Relaxed structures from a DFT study of XeF2 adsorbed on bare amorphous InGaZnO4

They can include metastable forms and reference structures, such as a clean host or a free molecule. Learned potentials proposed many of the starting structures, and made any amorphous part.

A slab (F2Ga12H6In12O51XeZn12), relaxed in r2SCAN+rVV10 with the first 49 atoms held:
96
Lattice="10.829 0 0 0.3179 10.7511 0 0 0 32" pbc="T T F"
H 6.159 1.301 5.038
H 9.985 6.903 5
O 6.706 1.677 5.732
H 1.831 8.44 5.737
O 10.09 6.826 5.95
H 6.772 5.285 6.134
O 8.868 9.608 6.05
O 2.513 8.651 6.381
H 3.297 10.146 6.561
Zn 3.717 7.121 6.902
Zn 6.086 3.032 7.03
O 6.423 4.947 6.963
O 2.601 5.678 7.016
In 7.698 0.346 7.124
Zn 0.766 6.134 7.088
Ga 9.493 8.29 7.071
O 3.888 10.652 7.162
O 5.386 7.717 7.442
O 4.489 2.702 8.114
O 0.259 7.92 8.051
O 1.716 3.176 8.243
Zn 1.709 9.127 8.236
Ga 4.83 9.322 8.173
O 7.258 2.042 8.269
In 2.622 1.39 8.402
H 9.552 5.044 8.396
O 10.501 5.272 8.447
O 8.415 7.617 8.45
O 6.345 10.305 8.376
In 3.377 4.463 8.578
In 6.727 6.307 8.645
O 9.246 10.389 8.787
O 0.994 0.127 8.881
O 3.435 8.629 9.243
In 5.629 1.426 9.6
O 8.09 4.944 9.619
O 4.987 5.459 9.582
Ga 10.218 0.599 9.681
O 9.913 2.411 9.734
Zn 8.079 2.971 9.749
In 10.23 7.105 9.838
In 7.68 9.351 9.783
In 0.573 3.853 9.89
O 3.678 0.929 10.12
O 2.184 5.177 10.183
Zn 4.381 7.154 10.381
O 6.287 7.765 10.385
O 6.467 2.804 10.964
Zn 2.419 8.977 10.968
O 6.567 0.068 11.002
O 0.616 8.408 10.992
O 10.434 5.524 11.192
O 8.841 8.286 11.164
Zn 5.703 4.561 11.289
O 1.511 2.47 11.409
Ga 8.695 5.01 11.422
O 9.997 0.292 11.538
Ga 2.924 1.27 11.793
O 3.227 7.311 11.919
Ga 7.105 7.533 12.136
Ga 10.204 9.243 12.064
In 2.361 5.388 12.226
O 7.153 5.675 12.163
O 9.016 3.414 12.287
O 2.86 10.266 12.283
In 10.671 2.067 12.633
O 4.259 4.569 12.596
In 6.394 1.173 12.672
O 4.348 1.669 12.906
O 5.77 8.374 13.243
Zn 3.89 8.475 13.359
O 8.329 7.891 13.55
Ga 4.686 3.289 13.837
O 1.216 4.691 13.804
O 6.53 2.894 13.933
O 10.679 9.59 13.857
Zn 1.81 10.413 13.941
O 1.374 1.515 14.026
Ga 8.27 3.39 14.017
O 7.44 10.631 14.229
Zn 8.986 0.104 14.393
O 9.375 1.938 14.366
Ga 6.941 8.887 14.606
O 2.513 8.772 14.671
O 8.86 4.964 14.78
Zn 0.846 8.041 14.813
Ga 8.6 6.824 15.045
Ga 10.744 5.05 15.131
In 1.919 3.06 15.314
O 3.9 3.262 15.428
O 10.453 6.857 15.436
F 5.353 9.488 15.876
O 7.443 7.815 16.004
O 0.458 3.912 16.377
Xe 3.798 0.246 16.481
F 2.4 1.569 17.1

A slab (F2Ga12H6In12O51XeZn12), relaxed in r2SCAN+rVV10 with the first 49 atoms held:
96
Lattice="10.829 0 0 0.3179 10.7511 0 0 0 32" pbc="T T F"
H 6.159 1.301 5.038
H 9.985 6.903 5
O 6.706 1.677 5.732
H 1.831 8.44 5.737
O 10.09 6.826 5.95
H 6.772 5.285 6.134
O 8.868 9.608 6.05
O 2.513 8.651 6.381
H 3.297 10.146 6.561
Zn 3.717 7.121 6.902
Zn 6.086 3.032 7.03
O 6.423 4.947 6.963
O 2.601 5.678 7.016
In 7.698 0.346 7.124
Zn 0.766 6.134 7.088
Ga 9.493 8.29 7.071
O 3.888 10.652 7.162
O 5.386 7.717 7.442
O 4.489 2.702 8.114
O 0.259 7.92 8.051
O 1.716 3.176 8.243
Zn 1.709 9.127 8.236
Ga 4.83 9.322 8.173
O 7.258 2.042 8.269
In 2.622 1.39 8.402
H 9.552 5.044 8.396
O 10.501 5.272 8.447
O 8.415 7.617 8.45
O 6.345 10.305 8.376
In 3.377 4.463 8.578
In 6.727 6.307 8.645
O 9.246 10.389 8.787
O 0.994 0.127 8.881
O 3.435 8.629 9.243
In 5.629 1.426 9.6
O 8.09 4.944 9.619
O 4.987 5.459 9.582
Ga 10.218 0.599 9.681
O 9.913 2.411 9.734
Zn 8.079 2.971 9.749
In 10.23 7.105 9.838
In 7.68 9.351 9.783
In 0.573 3.853 9.89
O 3.678 0.929 10.12
O 2.184 5.177 10.183
Zn 4.381 7.154 10.381
O 6.287 7.765 10.385
O 6.467 2.804 10.964
Zn 2.419 8.977 10.968
O 6.559 0.066 11.005
O 0.611 8.418 10.971
O 10.436 5.529 11.192
O 8.83 8.289 11.181
Zn 5.694 4.552 11.285
O 1.499 2.47 11.438
Ga 8.698 5.009 11.416
O 9.983 0.286 11.523
Ga 2.922 1.265 11.792
O 3.23 7.314 11.916
Ga 7.112 7.514 12.123
Ga 10.212 9.247 12.069
In 2.363 5.398 12.223
O 7.15 5.66 12.161
O 9.028 3.425 12.289
O 2.856 10.266 12.29
In 10.641 2.018 12.634
O 4.253 4.569 12.592
In 6.395 1.151 12.691
O 4.346 1.681 12.901
O 5.778 8.387 13.242
Zn 3.887 8.465 13.368
O 8.345 7.815 13.56
Ga 4.7 3.291 13.838
O 1.215 4.729 13.823
O 10.687 9.572 13.841
O 6.532 2.89 13.927
Ga 8.267 3.395 14.003
Zn 1.87 10.398 14.004
O 1.332 1.489 14.052
O 7.468 10.619 14.235
O 9.354 1.943 14.366
Ga 7.026 8.873 14.535
Zn 9.033 0.076 14.584
O 2.506 8.725 14.672
O 8.847 4.938 14.848
Zn 0.798 8.062 14.833
Ga 8.575 6.802 15.105
In 1.964 3.094 15.186
Ga 10.738 5.046 15.162
O 3.907 3.347 15.428
O 10.431 6.843 15.495
O 7.374 7.832 15.992
O 0.482 3.832 16.341
F 9.89 10.65 16.534
Xe 9.619 1.704 17.651
F 9.623 3.3 18.767

A slab (F2Ga12H6In12O51XeZn12), relaxed in r2SCAN+rVV10 with the first 49 atoms held:
96
Lattice="10.829 0 0 0.3179 10.7511 0 0 0 32" pbc="T T F"
H 6.159 1.301 5.038
H 9.985 6.903 5
O 6.706 1.677 5.732
H 1.831 8.44 5.737
O 10.09 6.826 5.95
H 6.772 5.285 6.134
O 8.868 9.608 6.05
O 2.513 8.651 6.381
H 3.297 10.146 6.561
Zn 3.717 7.121 6.902
Zn 6.086 3.032 7.03
O 6.423 4.947 6.963
O 2.601 5.678 7.016
In 7.698 0.346 7.124
Zn 0.766 6.134 7.088
Ga 9.493 8.29 7.071
O 3.888 10.652 7.162
O 5.386 7.717 7.442
O 4.489 2.702 8.114
O 0.259 7.92 8.051
O 1.716 3.176 8.243
Zn 1.709 9.127 8.236
Ga 4.83 9.322 8.173
O 7.258 2.042 8.269
In 2.622 1.39 8.402
H 9.552 5.044 8.396
O 10.501 5.272 8.447
O 8.415 7.617 8.45
O 6.345 10.305 8.376
In 3.377 4.463 8.578
In 6.727 6.307 8.645
O 9.246 10.389 8.787
O 0.994 0.127 8.881
O 3.435 8.629 9.243
In 5.629 1.426 9.6
O 8.09 4.944 9.619
O 4.987 5.459 9.582
Ga 10.218 0.599 9.681
O 9.913 2.411 9.734
Zn 8.079 2.971 9.749
In 10.23 7.105 9.838
In 7.68 9.351 9.783
In 0.573 3.853 9.89
O 3.678 0.929 10.12
O 2.184 5.177 10.183
Zn 4.381 7.154 10.381
O 6.287 7.765 10.385
O 6.467 2.804 10.964
Zn 2.419 8.977 10.968
O 6.566 0.071 10.999
O 0.615 8.408 10.986
O 10.434 5.522 11.192
O 8.84 8.282 11.168
Zn 5.695 4.562 11.29
O 1.5 2.472 11.42
Ga 8.695 5.008 11.421
O 9.981 0.285 11.532
Ga 2.917 1.266 11.791
O 3.225 7.319 11.915
Ga 7.107 7.524 12.134
Ga 10.208 9.237 12.067
In 2.354 5.412 12.222
O 7.151 5.665 12.162
O 9.013 3.417 12.296
O 2.849 10.271 12.287
In 10.65 2.042 12.624
O 4.25 4.579 12.603
In 6.391 1.179 12.665
O 4.345 1.685 12.896
O 5.755 8.356 13.208
Zn 3.882 8.477 13.378
O 8.312 7.887 13.559
Ga 4.685 3.296 13.835
O 1.208 4.74 13.819
O 10.678 9.59 13.854
O 1.355 1.507 14.024
O 6.523 2.889 13.956
Ga 8.266 3.397 14.024
Zn 1.87 10.414 14.001
O 7.449 10.632 14.206
Zn 8.991 0.094 14.381
O 9.362 1.936 14.368
Ga 6.881 8.9 14.586
O 2.484 8.735 14.663
O 8.835 4.972 14.805
Zn 0.806 8.04 14.815
Ga 8.56 6.847 15.071
In 1.92 3.109 15.207
Ga 10.714 5.062 15.161
O 3.888 3.257 15.431
O 10.415 6.865 15.476
F 5.223 9.739 15.538
O 7.386 7.853 16.002
O 0.467 3.875 16.351
Xe 5.148 0.7 16.747
F 5.346 2.239 17.922

A slab (F2Ga12H6In12O51XeZn12), relaxed in r2SCAN+rVV10 with the first 49 atoms held:
96
Lattice="10.829 0 0 0.3179 10.7511 0 0 0 32" pbc="T T F"
H 6.159 1.301 5.038
H 9.985 6.903 5
O 6.706 1.677 5.732
H 1.831 8.44 5.737
O 10.09 6.826 5.95
H 6.772 5.285 6.134
O 8.868 9.608 6.05
O 2.513 8.651 6.381
H 3.297 10.146 6.561
Zn 3.717 7.121 6.902
Zn 6.086 3.032 7.03
O 6.423 4.947 6.963
O 2.601 5.678 7.016
In 7.698 0.346 7.124
Zn 0.766 6.134 7.088
Ga 9.493 8.29 7.071
O 3.888 10.652 7.162
O 5.386 7.717 7.442
O 4.489 2.702 8.114
O 0.259 7.92 8.051
O 1.716 3.176 8.243
Zn 1.709 9.127 8.236
Ga 4.83 9.322 8.173
O 7.258 2.042 8.269
In 2.622 1.39 8.402
H 9.552 5.044 8.396
O 10.501 5.272 8.447
O 8.415 7.617 8.45
O 6.345 10.305 8.376
In 3.377 4.463 8.578
In 6.727 6.307 8.645
O 9.246 10.389 8.787
O 0.994 0.127 8.881
O 3.435 8.629 9.243
In 5.629 1.426 9.6
O 8.09 4.944 9.619
O 4.987 5.459 9.582
Ga 10.218 0.599 9.681
O 9.913 2.411 9.734
Zn 8.079 2.971 9.749
In 10.23 7.105 9.838
In 7.68 9.351 9.783
In 0.573 3.853 9.89
O 3.678 0.929 10.12
O 2.184 5.177 10.183
Zn 4.381 7.154 10.381
O 6.287 7.765 10.385
O 6.467 2.804 10.964
Zn 2.419 8.977 10.968
O 6.566 0.068 11.002
O 0.616 8.408 10.991
O 10.433 5.524 11.192
O 8.841 8.286 11.165
Zn 5.701 4.561 11.29
O 1.51 2.471 11.409
Ga 8.694 5.01 11.422
O 9.996 0.292 11.538
Ga 2.922 1.271 11.792
O 3.226 7.311 11.919
Ga 7.104 7.532 12.136
Ga 10.204 9.244 12.063
In 2.36 5.387 12.226
O 7.153 5.674 12.164
O 9.015 3.414 12.288
O 2.857 10.267 12.282
In 10.67 2.068 12.633
O 4.257 4.569 12.597
In 6.392 1.173 12.672
O 4.346 1.669 12.905
O 5.768 8.373 13.24
Zn 3.888 8.474 13.359
O 8.326 7.891 13.55
Ga 4.683 3.288 13.838
O 1.212 4.691 13.803
O 6.527 2.893 13.933
O 10.676 9.59 13.856
Zn 1.806 10.412 13.939
O 1.371 1.515 14.026
Ga 8.268 3.39 14.017
O 7.435 10.629 14.23
Zn 8.982 0.103 14.391
O 9.372 1.937 14.365
Ga 6.938 8.885 14.604
O 2.509 8.77 14.668
O 8.857 4.963 14.78
Zn 0.842 8.04 14.812
Ga 8.595 6.824 15.046
Ga 10.74 5.051 15.13
In 1.915 3.061 15.314
O 3.896 3.258 15.429
O 10.448 6.858 15.436
F 5.34 9.487 15.871
O 7.436 7.814 16.004
O 0.455 3.913 16.376
Xe 3.784 0.241 16.481
F 2.389 1.566 17.101

A slab (F2Ga12H6In12O51XeZn12), relaxed in r2SCAN+rVV10 with the first 49 atoms held:
96
Lattice="10.829 0 0 0.3179 10.7511 0 0 0 32" pbc="T T F"
H 6.159 1.301 5.038
H 9.985 6.903 5
O 6.706 1.677 5.732
H 1.831 8.44 5.737
O 10.09 6.826 5.95
H 6.772 5.285 6.134
O 8.868 9.608 6.05
O 2.513 8.651 6.381
H 3.297 10.146 6.561
Zn 3.717 7.121 6.902
Zn 6.086 3.032 7.03
O 6.423 4.947 6.963
O 2.601 5.678 7.016
In 7.698 0.346 7.124
Zn 0.766 6.134 7.088
Ga 9.493 8.29 7.071
O 3.888 10.652 7.162
O 5.386 7.717 7.442
O 4.489 2.702 8.114
O 0.259 7.92 8.051
O 1.716 3.176 8.243
Zn 1.709 9.127 8.236
Ga 4.83 9.322 8.173
O 7.258 2.042 8.269
In 2.622 1.39 8.402
H 9.552 5.044 8.396
O 10.501 5.272 8.447
O 8.415 7.617 8.45
O 6.345 10.305 8.376
In 3.377 4.463 8.578
In 6.727 6.307 8.645
O 9.246 10.389 8.787
O 0.994 0.127 8.881
O 3.435 8.629 9.243
In 5.629 1.426 9.6
O 8.09 4.944 9.619
O 4.987 5.459 9.582
Ga 10.218 0.599 9.681
O 9.913 2.411 9.734
Zn 8.079 2.971 9.749
In 10.23 7.105 9.838
In 7.68 9.351 9.783
In 0.573 3.853 9.89
O 3.678 0.929 10.12
O 2.184 5.177 10.183
Zn 4.381 7.154 10.381
O 6.287 7.765 10.385
O 6.467 2.804 10.964
Zn 2.419 8.977 10.968
O 0.617 8.453 10.918
O 6.571 0.071 11.002
O 1.489 2.408 11.235
O 10.422 5.52 11.186
O 8.839 8.296 11.186
Zn 5.715 4.559 11.292
Ga 8.693 4.994 11.433
O 9.915 0.284 11.477
Ga 2.934 1.264 11.845
O 3.255 7.301 11.929
Ga 7.159 7.528 12.125
Ga 10.242 9.258 12.072
In 2.404 5.371 12.238
O 7.161 5.681 12.166
O 8.976 3.379 12.272
O 3.025 10.174 12.328
In 10.612 2.019 12.487
O 4.299 4.547 12.614
In 6.499 1.125 12.716
O 4.44 1.656 12.863
O 5.872 8.409 13.275
Zn 3.962 8.415 13.388
O 1.618 1.493 13.469
O 8.474 7.817 13.553
O 1.231 4.506 13.684
O 10.889 9.713 13.725
Ga 4.739 3.245 13.842
O 6.599 2.856 13.965
Zn 2.023 10.438 14.037
Ga 8.358 3.327 14.068
O 7.676 10.611 14.231
O 9.556 1.921 14.335
Ga 7.18 8.887 14.538
O 2.509 8.72 14.634
O 8.977 4.899 14.788
Zn 9.235 0.096 14.853
Ga 10.905 4.992 15.056
Ga 8.736 6.749 15.088
Zn 0.635 8.418 15.17
In 1.919 2.671 15.252
O 3.846 3.212 15.381
O 10.579 6.774 15.423
F 1.75 0.605 15.799
O 7.443 7.721 15.917
F 10.238 9.643 16.194
O 0.543 3.739 16.257
Xe 8.005 1.877 17.462

A slab (F2Ga12H6In12O51XeZn12), relaxed in r2SCAN+rVV10 with the first 49 atoms held:
96
Lattice="10.829 0 0 0.3179 10.7511 0 0 0 32" pbc="T T F"
H 6.159 1.301 5.038
H 9.985 6.903 5
O 6.706 1.677 5.732
H 1.831 8.44 5.737
O 10.09 6.826 5.95
H 6.772 5.285 6.134
O 8.868 9.608 6.05
O 2.513 8.651 6.381
H 3.297 10.146 6.561
Zn 3.717 7.121 6.902
Zn 6.086 3.032 7.03
O 6.423 4.947 6.963
O 2.601 5.678 7.016
In 7.698 0.346 7.124
Zn 0.766 6.134 7.088
Ga 9.493 8.29 7.071
O 3.888 10.652 7.162
O 5.386 7.717 7.442
O 4.489 2.702 8.114
O 0.259 7.92 8.051
O 1.716 3.176 8.243
Zn 1.709 9.127 8.236
Ga 4.83 9.322 8.173
O 7.258 2.042 8.269
In 2.622 1.39 8.402
H 9.552 5.044 8.396
O 10.501 5.272 8.447
O 8.415 7.617 8.45
O 6.345 10.305 8.376
In 3.377 4.463 8.578
In 6.727 6.307 8.645
O 9.246 10.389 8.787
O 0.994 0.127 8.881
O 3.435 8.629 9.243
In 5.629 1.426 9.6
O 8.09 4.944 9.619
O 4.987 5.459 9.582
Ga 10.218 0.599 9.681
O 9.913 2.411 9.734
Zn 8.079 2.971 9.749
In 10.23 7.105 9.838
In 7.68 9.351 9.783
In 0.573 3.853 9.89
O 3.678 0.929 10.12
O 2.184 5.177 10.183
Zn 4.381 7.154 10.381
O 6.287 7.765 10.385
O 6.467 2.804 10.964
Zn 2.419 8.977 10.968
O 0.578 8.457 10.91
O 6.571 0.082 10.978
O 10.432 5.548 11.201
Zn 5.725 4.586 11.307
O 1.498 2.471 11.42
Ga 8.711 4.985 11.441
O 8.745 8.313 11.372
O 9.999 0.294 11.516
Ga 2.914 1.263 11.808
O 3.21 7.312 11.9
Ga 10.235 9.278 12.05
In 2.381 5.376 12.233
O 7.201 5.714 12.183
Ga 7.077 7.553 12.156
O 9.032 3.372 12.27
O 2.856 10.256 12.293
In 6.385 1.325 12.573
In 10.68 2 12.648
O 4.304 4.649 12.619
O 4.335 1.774 12.867
O 5.76 8.385 13.181
Zn 3.836 8.395 13.419
O 1.288 4.659 13.835
O 10.619 9.5 13.837
O 6.551 3.016 13.875
Ga 4.718 3.357 13.868
O 8.27 7.574 13.913
O 1.405 1.429 14.013
Ga 8.323 3.275 14.029
Zn 1.884 10.334 14.034
O 7.044 0.095 14.09
O 9.37 1.789 14.319
Zn 9.221 10.696 14.489
O 2.368 8.603 14.612
Ga 6.453 9.363 14.568
O 9.018 4.768 14.793
Zn 0.654 7.981 14.85
O 8.077 8.528 15.081
In 2.035 2.964 15.249
Ga 10.859 4.939 15.211
Ga 8.582 6.476 15.41
O 3.959 3.334 15.464
F 5.004 9.574 15.545
O 10.435 6.71 15.661
O 0.572 3.716 16.384
F 7.364 6.317 16.639
Xe 10.341 10.556 17.288
